Relaxed surfaces of ZrSSi2TaAs (P4/nmm)

Miller indices refer to the conventional cell with roughly a = 3.5 Å, c = 16.1 Å. A slab's termination, or an adsorbate's site, needn't be the most stable one. Unless it was free, the lattice is the bulk crystal's, which may come from another functional.

A (001) slab (2 As, 2 S, 4 Si, 2 Ta and 2 Zr atoms), relaxed in r2SCAN:
12
Lattice="3.5244 0 0 0 3.5244 0 0 0 29.0271" pbc="T T F"
S 0.881 0.881 7.42
Zr 2.643 2.643 8.423
Si 2.643 0.881 10.586
Si 0.881 2.643 10.586
Ta 0.881 0.881 12.605
As 2.643 2.643 13.661
As 0.881 0.881 15.366
Ta 2.643 2.643 16.422
Si 2.643 0.881 18.441
Si 0.881 2.643 18.441
Zr 0.881 0.881 20.605
S 2.643 2.643 21.607

A (112) slab (10 As, 10 S, 20 Si, 10 Ta and 10 Zr atoms), relaxed in r2SCAN:
60
Lattice="4.9843 0 0 0 16.7951 0 0 0 25.6554" pbc="T T F"
As 2.492 5.529 7.59
S 0 13.829 7.574
Ta 0 4.735 7.784
Zr 2.492 13.096 7.776
Si 1.267 2.489 8.017
Si 3.717 2.489 8.017
Si 1.24 10.618 8.01
Si 3.744 10.618 8.01
S 2.492 15.922 8.225
As 0 7.48 8.29
Zr 0 16.726 8.613
Ta 2.492 8.302 8.765
Ta 2.492 4 9.936
Zr 0 12.391 9.926
S 2.492 13.252 10.23
As 0 5.026 10.257
Si 1.24 1.695 10.382
Si 3.745 1.695 10.382
Si 1.249 9.936 10.418
Si 3.736 9.936 10.418
As 2.492 6.629 10.73
S 0 15.162 10.673
Zr 2.492 15.996 10.937
Ta 0 7.641 11.06
Ta 0 3.224 12.251
Zr 2.492 11.654 12.322
As 2.492 4.246 12.556
S 0 12.523 12.553
Si 1.247 0.938 12.811
Si 3.737 0.938 12.811
Si 1.245 9.201 12.844
Si 3.74 9.201 12.844
As 0 5.893 13.099
S 2.492 14.411 13.102
Zr 0 15.28 13.333
Ta 2.492 6.915 13.404
Ta 2.492 2.498 14.595
Zr 0 10.938 14.719
As 0 3.509 14.925
S 2.492 11.772 14.982
Si 1.243 0.202 15.237
Si 3.741 0.202 15.237
Si 1.253 8.444 15.274
Si 3.732 8.444 15.274
As 2.492 5.112 15.398
S 0 13.682 15.426
Ta 0 6.138 15.719
Zr 2.492 14.543 15.73
Ta 0 1.837 16.89
Zr 2.492 10.208 17.042
As 2.492 2.659 17.365
S 0 11.012 17.43
Si 1.225 7.65 17.638
Si 3.759 7.65 17.638
Si 1.252 16.315 17.646
Si 3.732 16.315 17.646
Ta 2.492 5.403 17.871
Zr 0 13.837 17.88
As 0 4.61 18.066
S 2.492 13.105 18.082

A (102) slab (8 As, 8 S, 16 Si, 8 Ta and 8 Zr atoms), relaxed in r2SCAN:
48
Lattice="3.5244 0 0 0 17.5191 0 0 0 27.1023" pbc="T T F"
S 0.881 13.546 7.449
As 0.881 4.79 7.665
Si 0.881 9.775 7.746
Si 0.881 1.172 7.921
Zr 2.643 12.035 8.641
Ta 2.643 3.088 8.835
Ta 0.881 7.331 8.785
Zr 0.881 15.964 8.757
Si 2.643 9.236 9.36
Si 2.643 0.518 9.488
As 2.643 5.661 9.801
S 2.643 14.534 9.983
S 0.881 12.016 10.652
As 0.881 3.35 10.809
Si 0.881 8.496 11.061
Si 0.881 17.351 11.176
Ta 0.881 5.923 11.894
Zr 2.643 10.508 11.936
Zr 0.881 14.634 11.938
Ta 2.643 1.671 11.997
Si 2.643 7.78 12.668
Si 2.643 16.646 12.803
As 2.643 4.242 13.057
S 2.643 13.104 13.174
S 0.881 10.59 13.928
As 0.881 1.933 14.045
Si 0.881 7.047 14.299
Si 0.881 15.914 14.434
Ta 0.881 4.503 15.105
Ta 2.643 0.252 15.208
Zr 2.643 9.059 15.164
Zr 0.881 13.185 15.166
Si 2.643 6.342 15.926
Si 2.643 15.197 16.042
As 2.643 2.824 16.293
S 2.643 11.677 16.45
S 0.881 9.16 17.12
As 0.881 0.513 17.301
Si 0.881 5.656 17.615
Si 0.881 14.458 17.742
Ta 0.881 3.086 18.267
Zr 2.643 7.73 18.346
Ta 2.643 16.362 18.318
Zr 0.881 11.659 18.462
Si 2.643 5.002 19.182
As 2.643 1.385 19.437
Si 2.643 13.919 19.356
S 2.643 10.148 19.653

A (111) slab (10 As, 10 S, 20 Si, 10 Ta and 10 Zr atoms), relaxed in r2SCAN with the first 22 atoms held:
60
Lattice="4.9843 0 0 2.4922 16.2309 0 0 0 26.9789" pbc="T T F"
Zr 2.492 13.005 11.195
S 4.984 13.898 11.333
S 2.492 15.885 11.642
Zr 2.492 0.547 11.781
Si 3.738 10.659 12.091
Si 6.23 10.659 12.091
Ta 4.984 4.694 12.425
As 2.492 5.737 12.587
As 4.984 7.432 12.851
Ta 2.492 8.476 13.013
Si 1.246 2.511 13.347
Si 3.738 2.511 13.347
Zr 4.984 12.622 13.657
S 2.492 13.515 13.796
S 4.984 15.503 14.105
Zr 4.984 0.165 14.244
Si 3.738 10.276 14.554
Si 6.23 10.276 14.554
Ta 2.492 4.311 14.888
As 4.984 5.355 15.05
As 2.492 7.05 15.313
Ta 4.984 8.093 15.475
As 2.492 5.851 7.309
Ta 4.984 5.538 7.805
As 4.984 8.446 7.829
Si 1.268 3.307 8.358
Si 3.716 3.307 8.358
Ta 2.492 9.111 8.373
S 2.492 14.206 8.66
Zr 4.984 13.507 8.942
S 2.492 0.059 9.068
Zr 4.984 0.884 9.35
Si 3.746 11.046 9.51
Si 6.222 11.046 9.51
Ta 2.492 5.07 10.034
As 4.984 6.161 10.197
As 2.492 7.773 10.421
Ta 4.984 8.869 10.607
Si 1.237 2.893 10.84
Si 3.748 2.893 10.84
Si 1.247 2.127 15.857
Si 3.737 2.127 15.857
Zr 2.492 12.286 16.153
S 4.984 13.164 16.286
S 2.492 15.094 16.495
Zr 4.984 15.985 16.688
Si 3.739 9.907 17.03
Si 6.229 9.907 17.03
Ta 4.984 3.964 17.238
As 2.492 4.883 17.61
Ta 2.492 7.714 17.812
As 4.984 6.732 17.896
Si 1.247 1.789 18.348
Si 3.737 1.789 18.348
Zr 4.984 11.894 18.554
S 2.492 12.758 18.808
Zr 2.492 15.579 18.904
S 4.984 14.891 19.211
Si 3.729 9.471 19.422
Si 6.239 9.471 19.422

A (113) slab (10 As, 10 S, 20 Si, 10 Ta and 10 Zr atoms), relaxed in r2SCAN:
60
Lattice="4.9843 0 0 2.4922 17.6955 0 0 0 25.6523" pbc="T T F"
S 4.984 16.176 7.468
Si 1.269 1.776 7.703
Si 3.715 1.776 7.703
As 2.492 4.823 7.697
Ta 4.984 4.021 7.786
Zr 2.492 16.936 7.95
As 4.984 6.613 8.723
S 4.984 12.831 8.819
Si 3.747 9.682 8.851
Si 6.222 9.682 8.851
Zr 2.492 12.106 8.892
Ta 2.492 7.327 9.29
S 2.492 14.92 9.634
Ta 2.492 2.969 9.817
Si 1.242 0.626 9.927
Si 3.742 0.626 9.927
Zr 4.984 15.73 10.045
As 4.984 3.927 10.277
As 2.492 5.425 11.005
Zr 4.984 11.206 10.997
Si 1.252 8.725 11.166
Si 3.732 8.725 11.166
S 2.492 12.015 11.356
Ta 4.984 6.377 11.477
Ta 4.984 1.845 11.982
S 4.984 13.856 11.988
Si 3.739 17.186 12.189
Si 6.229 17.186 12.189
As 2.492 2.812 12.434
Zr 2.492 14.684 12.36
As 4.984 4.354 13.218
Zr 2.492 10.177 13.292
Si 1.245 7.675 13.463
Si 3.739 7.675 13.463
Ta 2.492 5.321 13.671
S 4.984 11.005 13.664
Ta 2.492 0.789 14.175
S 2.492 12.847 14.296
Si 3.732 16.136 14.487
Si 6.237 16.136 14.487
As 4.984 1.741 14.647
Zr 4.984 13.656 14.655
As 2.492 3.239 15.376
Zr 4.984 9.131 15.607
Si 1.25 6.54 15.725
Si 3.734 6.54 15.725
Ta 4.984 4.197 15.835
S 2.492 9.941 16.019
Ta 2.492 17.534 16.362
S 4.984 12.031 16.833
Zr 2.492 12.755 16.76
Si 3.747 15.179 16.801
Si 6.222 15.179 16.801
As 2.492 0.553 16.93
Zr 2.492 7.925 17.702
Ta 2.492 3.145 17.866
Si 1.223 5.39 17.949
Si 3.762 5.39 17.949
As 4.984 2.343 17.956
S 4.984 8.685 18.184

A (214) slab (14 As, 14 S, 28 Si, 14 Ta and 14 Zr atoms), relaxed in r2SCAN:
84
Lattice="7.8809 0 0 3.1524 17.2331 0 0 0 25.2708" pbc="T T F"
S 2.808 3.66 7.447
As 4.501 12.109 7.581
Si 3.627 7.274 7.795
Si 5.199 15.681 7.905
Zr 4.973 4.746 8.163
Ta 6.616 13.457 8.181
Zr 2.89 1.059 8.599
Si 5.902 7.441 8.589
Si 7.537 15.87 8.556
Ta 4.381 9.645 8.713
S 7.449 4.353 8.784
As 9.1 12.842 8.796
S 5.215 2.067 8.899
As 6.725 10.756 8.91
Si 8.233 7.767 9.23
Si 9.875 16.134 9.249
Zr 1.93 5.376 9.328
Ta 3.584 14.008 9.403
Zr 7.46 1.587 10.049
Si 2.717 8.023 9.973
Si 4.328 16.495 10.009
Ta 9.025 10.219 10.117
S 1.957 2.675 10.387
As 3.521 11.438 10.393
S 4.276 4.837 10.508
As 5.919 13.296 10.566
Si 5.101 8.262 10.795
Si 6.719 16.726 10.77
Zr 6.699 5.937 10.868
Ta 8.297 14.565 10.858
Zr 4.339 2.146 11.46
Si 7.471 8.559 11.516
Ta 5.885 10.732 11.542
Si 9.088 17.016 11.503
S 6.703 3.267 11.886
S 1.188 5.408 11.869
As 8.257 12 11.876
As 2.776 13.886 11.912
Si 0.403 0.087 12.269
Zr 3.512 6.541 12.348
Si 1.942 8.869 12.252
Ta 5.129 15.165 12.287
Zr 1.216 2.685 12.923
Si 2.787 0.358 13.019
Si 4.325 9.14 13.002
Ta 2.752 11.294 12.984
S 3.54 3.818 13.402
S 5.906 5.959 13.385
As 5.105 12.574 13.359
As 7.505 14.46 13.394
Ta 9.876 15.727 13.729
Si 5.138 0.668 13.755
Zr 8.27 7.08 13.81
Si 6.673 9.444 13.768
Zr 5.911 3.29 14.403
Ta 7.465 11.895 14.413
Si 7.509 0.964 14.476
Si 9.043 9.734 14.501
As 9.843 13.163 14.705
S 8.334 4.39 14.763
S 2.771 6.552 14.884
As 4.36 15.021 14.878
Zr 5.15 7.639 15.222
Ta 6.737 16.24 15.154
Si 2.011 1.204 15.298
Si 3.553 9.965 15.261
Zr 2.799 3.85 15.943
Ta 4.297 12.452 15.868
Si 4.377 1.459 16.041
Si 5.886 10.326 16.022
S 7.394 7.16 16.372
As 9.037 15.703 16.361
S 5.16 4.873 16.487
As 6.661 13.617 16.475
Ta 3.5 16.814 16.558
Si 6.707 1.786 16.682
Zr 1.838 8.167 16.672
Si 8.225 10.589 16.715
Zr 7.636 4.48 17.108
Ta 9.146 13.002 17.09
Si 2.682 10.779 17.366
Si 1.102 1.952 17.475
As 3.38 14.35 17.69
S 1.921 5.566 17.823

A (110) slab (10 As, 10 S, 20 Si, 10 Ta and 10 Zr atoms), relaxed in r2SCAN:
60
Lattice="4.9843 0 0 0 16.0384 0 0 0 27.4608" pbc="T T F"
Si 1.265 11.807 7.594
Si 3.72 11.807 7.594
S 0 1.075 8.543
As 2.492 6.973 8.567
S 2.492 14.989 8.634
As 0 8.973 8.7
Zr 0 14.078 8.779
Zr 2.492 1.697 8.942
Ta 2.492 9.856 8.941
Ta 0 6.181 8.978
Si 1.259 4.072 9.838
Si 3.725 4.072 9.838
Si 1.245 11.93 10.026
Si 3.739 11.93 10.026
Zr 0 1.857 11.205
Ta 2.492 6.081 11.234
As 0 7.19 11.246
Zr 2.492 14.156 11.216
S 0 15.049 11.199
S 2.492 0.963 11.277
As 2.492 8.861 11.32
Ta 0 9.93 11.307
Si 1.242 4.064 12.403
Si 3.742 4.064 12.403
Si 1.247 11.963 12.529
Si 3.737 11.963 12.529
S 0 0.999 13.727
Zr 2.492 1.886 13.731
Ta 0 6.081 13.692
As 2.492 7.135 13.682
Zr 0 14.153 13.73
S 2.492 15.04 13.734
As 0 8.903 13.779
Ta 2.492 9.957 13.769
Si 1.245 4.075 14.932
Si 3.739 4.075 14.932
Si 1.25 11.974 15.058
Si 3.734 11.974 15.058
As 0 7.178 16.141
Zr 0 1.883 16.245
Ta 2.492 6.109 16.153
As 2.492 8.848 16.215
Ta 0 9.957 16.226
S 0 15.075 16.184
S 2.492 0.99 16.261
Zr 2.492 14.182 16.256
Si 1.247 4.109 17.435
Si 3.737 4.109 17.435
Si 1.233 11.966 17.623
Si 3.752 11.966 17.623
Ta 0 6.183 18.52
Ta 2.492 9.858 18.483
Zr 0 14.341 18.519
Zr 2.492 1.961 18.682
S 0 1.05 18.827
As 2.492 7.065 18.76
As 0 9.065 18.894
S 2.492 14.963 18.918
Si 1.228 4.232 19.867
Si 3.757 4.232 19.867
